Relaxed structures: Im-3m Fe(100) on Fd-3m MgAl2O4(100)

4 cells of Fe(100) on 1 of MgAl2O4(100), with [010] along [011]; the film is strained by −0.2% and −0.2% in the plane and +0.2% along its normal. The learned potential PET-MAD placed the film on the substrate, for up to three pairs of terminations. DFT then relaxed up to 6 Å on each side of the interface, with the rest of the substrate held and the rest of the film rigid, and the same atoms of each slab alone.

The interface (Al18Fe36Mg9O36), relaxed in r2SCAN+rVV10:
99
Lattice="5.7005 0 0 0 5.7005 0 0 0 44.8" pbc="T T F"
O 1.285 3.203 6.556
O 4.088 4.568 7.105
Al 5.66 3.941 7.19
Mg 2.751 3.095 7.727
O 5.614 1.124 8.801
Al 4.183 5.614 8.839
O 2.785 1.272 8.906
O 0.094 4.374 8.931
Al 1.347 0.054 9.164
O 2.715 4.439 9.176
Mg 0.008 2.702 9.97
O 4.086 0.012 10.849
O 1.56 0.078 10.968
Al 2.87 1.448 10.993
Al 2.835 4.282 11.014
O 1.573 2.844 11.116
O 4.125 2.849 11.094
Mg 5.639 5.698 12.016
O 2.85 1.578 12.907
O 2.85 4.122 12.907
Al 1.425 2.85 13.015
Al 4.275 2.85 13.015
O 0 1.578 13.124
O 0 4.122 13.124
Mg 2.85 0 14.023
O 1.272 2.85 14.922
O 4.429 2.85 14.922
Al 0 1.425 15.031
Al 0 4.275 15.031
O 1.272 0 15.139
O 4.429 0 15.139
Mg 2.85 2.85 16.038
O 0 1.272 16.938
O 0 4.429 16.938
Al 1.425 0 17.046
Al 4.275 0 17.046
O 2.85 1.272 17.154
O 2.85 4.429 17.154
Mg 0 2.85 18.054
O 1.578 0 18.953
O 4.122 0 18.953
Al 2.85 1.425 19.061
Al 2.85 4.275 19.061
O 1.578 2.85 19.17
O 4.122 2.85 19.17
Mg 0.001 5.655 20.071
O 2.853 1.574 20.968
O 2.85 4.118 20.978
O 5.697 1.575 21.127
Al 4.262 2.847 21.085
Al 1.426 2.859 21.084
O 5.68 4.093 21.227
Mg 2.947 5.697 22.096
Al 0.018 1.352 22.944
O 1.263 2.78 22.979
O 4.407 2.776 23.082
O 4.537 0.02 23.179
Al 5.643 4.24 23.204
O 1.348 5.682 23.212
Mg 2.756 2.713 24.268
O 0.306 4.299 25.028
Al 1.754 5.357 24.991
O 1.713 1.389 25.409
Fe 0.297 1.425 26.897
Fe 3.001 1.357 26.947
Fe 0.144 4.161 26.897
Fe 3.126 4.211 26.933
Fe 1.632 5.607 28.341
Fe 4.502 5.655 28.341
Fe 1.643 2.805 28.392
Fe 4.482 2.762 28.353
Fe 3.066 1.349 29.787
Fe 0.217 1.354 29.783
Fe 0.199 4.209 29.778
Fe 3.081 4.214 29.786
Fe 1.642 2.785 31.222
Fe 4.492 2.777 31.228
Fe 1.64 5.626 31.221
Fe 4.496 5.634 31.227
Fe 0.218 1.355 32.652
Fe 3.068 1.355 32.652
Fe 0.218 4.205 32.652
Fe 3.068 4.205 32.652
Fe 1.643 2.78 34.082
Fe 4.494 2.78 34.082
Fe 1.643 5.63 34.082
Fe 4.494 5.63 34.082
Fe 0.218 1.355 35.512
Fe 3.068 1.355 35.512
Fe 0.218 4.205 35.512
Fe 3.068 4.205 35.512
Fe 1.643 2.78 36.942
Fe 4.494 2.78 36.942
Fe 1.643 5.63 36.942
Fe 4.494 5.63 36.942
Fe 0.218 1.355 38.372
Fe 3.068 1.355 38.372
Fe 0.218 4.205 38.372
Fe 3.068 4.205 38.372

The strained slab of Im-3m Fe(100) alone (Fe36), relaxed in r2SCAN+rVV10:
36
Lattice="5.7005 0 0 0 5.7005 0 0 0 25.6" pbc="T T F"
Fe 0.275 1.353 7.118
Fe 3.125 1.353 7.118
Fe 0.275 4.203 7.118
Fe 3.125 4.203 7.118
Fe 1.7 2.778 8.482
Fe 4.55 2.778 8.482
Fe 1.7 5.628 8.482
Fe 4.55 5.628 8.482
Fe 0.275 1.353 9.937
Fe 3.125 1.353 9.937
Fe 0.275 4.203 9.937
Fe 3.125 4.203 9.937
Fe 1.7 2.778 11.37
Fe 4.55 2.778 11.37
Fe 1.7 5.628 11.37
Fe 4.55 5.628 11.37
Fe 0.275 1.353 12.8
Fe 3.125 1.353 12.8
Fe 0.275 4.203 12.8
Fe 3.125 4.203 12.8
Fe 1.7 2.778 14.23
Fe 4.55 2.778 14.23
Fe 1.7 5.628 14.23
Fe 4.55 5.628 14.23
Fe 0.275 1.353 15.66
Fe 3.125 1.353 15.66
Fe 0.275 4.203 15.66
Fe 3.125 4.203 15.66
Fe 1.7 2.778 17.09
Fe 4.55 2.778 17.09
Fe 1.7 5.628 17.09
Fe 4.55 5.628 17.09
Fe 0.275 1.353 18.52
Fe 3.125 1.353 18.52
Fe 0.275 4.203 18.52
Fe 3.125 4.203 18.52
